Relaxed crystal structures

In3Hf4O12 (R3), relaxed in r2SCAN:
{"group": "R3", "cell": {"a": 9.543, "c": 8.916}, "sites": [["Hf", "3a", 0, 0, 0], ["In", "9b", 0.2449, 0.2148, 0.3511], ["Hf", "9b", 0.7381, 0.7903, 0.6506], ["O", "9b", 0.2155, 0.1693, 0.1085], ["O", "9b", 0.8103, 0.8227, 0.878], ["O", "9b", 0.2051, 0.9793, 0.4013], ["O", "9b", 0.832, 0.0335, 0.6153]]}

In3Hf4O12 (R3), relaxed in PBEsol:
{"group": "R3", "cell": {"a": 9.526, "c": 8.897}, "sites": [["Hf", "3a", 0, 0, 0], ["In", "9b", 0.2453, 0.2155, 0.352], ["Hf", "9b", 0.737, 0.79, 0.6504], ["O", "9b", 0.2161, 0.168, 0.109], ["O", "9b", 0.8107, 0.8228, 0.8777], ["O", "9b", 0.2055, 0.9796, 0.4019], ["O", "9b", 0.8328, 0.034, 0.6159]]}

In3ZrSn3O12 (R3), relaxed in r2SCAN:
{"group": "R3", "cell": {"a": 9.603, "c": 8.908}, "sites": [["Zr", "3a", 0, 0, 0.004], ["In", "9b", 0.2514, 0.2174, 0.3495], ["Sn", "9b", 0.7489, 0.7852, 0.6453], ["O", "9b", 0.2011, 0.1765, 0.1144], ["O", "9b", 0.8071, 0.8177, 0.8751], ["O", "9b", 0.1972, 0.9773, 0.3908], ["O", "9b", 0.8191, 0.0237, 0.6076]]}

In3ZrSn3O12 (P1), no spin, relaxed in r2SCAN:
{"group": "P1", "cell": {"a": 6.28, "b": 6.224, "c": 6.31, "alpha": 99.58, "beta": 99.68, "gamma": 99.03}, "sites": [["Sn", "1a", 0, 0, 0], ["In", "1a", 0.601, 0.311, 0.1288], ["In", "1a", 0.1352, 0.5979, 0.3122], ["In", "1a", 0.3139, 0.1345, 0.5968], ["Zr", "1a", 0.3875, 0.6984, 0.8598], ["Sn", "1a", 0.8565, 0.3941, 0.684], ["Sn", "1a", 0.6902, 0.8602, 0.3926], ["O", "1a", 0.3195, 0.0622, 0.9337], ["O", "1a", 0.9401, 0.3142, 0.0832], ["O", "1a", 0.0875, 0.9379, 0.3129], ["O", "1a", 0.689, 0.8896, 0.0534], ["O", "1a", 0.0543, 0.683, 0.8915], ["O", "1a", 0.8984, 0.0588, 0.684], ["O", "1a", 0.5905, 0.1707, 0.4129], ["O", "1a", 0.4175, 0.5908, 0.1708], ["O", "1a", 0.1748, 0.4235, 0.5938], ["O", "1a", 0.4401, 0.8152, 0.5823], ["O", "1a", 0.5781, 0.4264, 0.8129], ["O", "1a", 0.8161, 0.5804, 0.4258]]}

CdInSn2O6 (R3), relaxed in r2SCAN:
{"group": "R3", "cell": {"a": 5.547, "c": 14.85}, "sites": [["Cd", "3a", 0, 0, 0.364], ["In", "3a", 0, 0, 0.6329], ["Sn", "3a", 0, 0, 0.1449], ["Sn", "3a", 0, 0, 0.8448], ["O", "9b", 0.308, 0.0091, 0.2369], ["O", "9b", 0.6952, 0.9653, 0.7474]]}

CdIn5Sn2O12 (R3), relaxed in r2SCAN:
{"group": "R3", "cell": {"a": 5.534, "c": 29.184}, "sites": [["Cd", "3a", 0, 0, 0.0662], ["Sn", "3a", 0, 0, 0.1754], ["In", "3a", 0, 0, 0.322], ["In", "3a", 0, 0, 0.4296], ["In", "3a", 0, 0, 0.5694], ["Sn", "3a", 0, 0, 0.6773], ["In", "3a", 0, 0, 0.822], ["In", "3a", 0, 0, 0.9299], ["O", "9b", 0.6987, 0.9916, 0.1297], ["O", "9b", 0.2737, 0.9632, 0.375], ["O", "9b", 0.7088, 0.9949, 0.6267], ["O", "9b", 0.293, 0.9791, 0.8764]]}

ZnIn5Zr2O12 (R3), relaxed in r2SCAN:
{"group": "R3", "cell": {"a": 5.504, "c": 29.071}, "sites": [["Zn", "3a", 0, 0, 0.0696], ["Zr", "3a", 0, 0, 0.1754], ["In", "3a", 0, 0, 0.3205], ["In", "3a", 0, 0, 0.4284], ["In", "3a", 0, 0, 0.5717], ["Zr", "3a", 0, 0, 0.6822], ["In", "3a", 0, 0, 0.8201], ["In", "3a", 0, 0, 0.9305], ["O", "9b", 0.7039, 0.9932, 0.1267], ["O", "9b", 0.3048, 0.992, 0.3767], ["O", "9b", 0.7089, 0.9935, 0.6275], ["O", "9b", 0.2932, 0.98, 0.876]]}

Cd2In3Sn3O12 (R3), relaxed in r2SCAN:
{"group": "R3", "cell": {"a": 5.526, "c": 29.412}, "sites": [["Cd", "3a", 0, 0, 0.182], ["Cd", "3a", 0, 0, 0.6785], ["In", "3a", 0, 0, 0.3136], ["In", "3a", 0, 0, 0.817], ["In", "3a", 0, 0, 0.9226], ["Sn", "3a", 0, 0, 0.0708], ["Sn", "3a", 0, 0, 0.5697], ["Sn", "3a", 0, 0, 0.4202], ["O", "9b", 0.6911, 0.9946, 0.1158], ["O", "9b", 0.7078, 1.0069, 0.6167], ["O", "9b", 0.3065, 0.0376, 0.3714], ["O", "9b", 0.3132, 0.0397, 0.8696]]}

Cd2In3Sn3O12 (R3), no spin, relaxed in r2SCAN:
{"group": "R3", "cell": {"a": 5.499, "c": 59.856}, "sites": [["Cd", "3a", 0, 0, 0], ["Cd", "3a", 0, 0, 0.2459], ["Cd", "3a", 0, 0, 0.4936], ["Cd", "3a", 0, 0, 0.746], ["In", "3a", 0, 0, 0.0647], ["In", "3a", 0, 0, 0.1165], ["In", "3a", 0, 0, 0.3165], ["In", "3a", 0, 0, 0.3689], ["In", "3a", 0, 0, 0.8125], ["In", "3a", 0, 0, 0.8641], ["Sn", "3a", 0, 0, 0.1888], ["Sn", "3a", 0, 0, 0.4404], ["Sn", "3a", 0, 0, 0.5605], ["Sn", "3a", 0, 0, 0.6175], ["Sn", "3a", 0, 0, 0.6924], ["Sn", "3a", 0, 0, 0.9467], ["O", "9b", 0.0094, 0.6443, 0.2644], ["O", "9b", 0.0112, 0.3033, 0.4628], ["O", "9b", 0.0123, 0.3033, 0.715], ["O", "9b", 0.0177, 0.6262, 0.5052], ["O", "9b", 0.0186, 0.6251, 0.7572], ["O", "9b", 0.0216, 0.6267, 0.0096], ["O", "9b", 0.0328, 0.3482, 0.6349], ["O", "9b", 0.0401, 0.3728, 0.8782]]}

Cd2In3Sn3O12 (R3), relaxed in PBEsol:
{"group": "R3", "cell": {"a": 5.529, "c": 29.36}, "sites": [["Cd", "3a", 0, 0, 0.182], ["Cd", "3a", 0, 0, 0.6785], ["In", "3a", 0, 0, 0.3134], ["In", "3a", 0, 0, 0.8168], ["In", "3a", 0, 0, 0.9228], ["Sn", "3a", 0, 0, 0.0706], ["Sn", "3a", 0, 0, 0.5696], ["Sn", "3a", 0, 0, 0.4203], ["O", "9b", 0.6918, 0.9941, 0.1162], ["O", "9b", 0.7077, 0.0054, 0.617], ["O", "9b", 0.3055, 0.0351, 0.3713], ["O", "9b", 0.3116, 0.0367, 0.8696]]}

Cd2In3Sn3O12 (I213), relaxed in r2SCAN:
{"group": "I2_13", "cell": {"a": 10.202}, "sites": [["Cd", "8a", 0.2528, 0.2528, 0.2528], ["Sn", "12b", 0.4692, 0, 0.25], ["In", "12b", 0.9697, 0, 0.25], ["O", "24c", 0.4071, 0.1475, 0.3814], ["O", "24c", 0.6122, 0.8555, 0.6131]]}

Cd2In3Sn3O12 (I212121), relaxed in r2SCAN:
{"group": "I2_12_12_1", "cell": {"a": 10.338, "b": 10.155, "c": 10.12}, "sites": [["Sn", "8d", 0.2516, 0.2509, 0.2507], ["Cd", "4a", 0.4671, 0, 0.25], ["Cd", "4a", 0.971, 0, 0.25], ["Sn", "4b", 0.25, 0.4635, 0], ["In", "4b", 0.25, 0.9654, 0], ["In", "4c", 0, 0.25, 0.4657], ["In", "4c", 0, 0.25, 0.9651], ["O", "8d", 0.3804, 0.1679, 0.3838], ["O", "8d", 0.3724, 0.3893, 0.1509], ["O", "8d", 0.1641, 0.3854, 0.3913], ["O", "8d", 0.6234, 0.8358, 0.613], ["O", "8d", 0.6231, 0.6222, 0.8429], ["O", "8d", 0.8405, 0.6235, 0.6109]]}
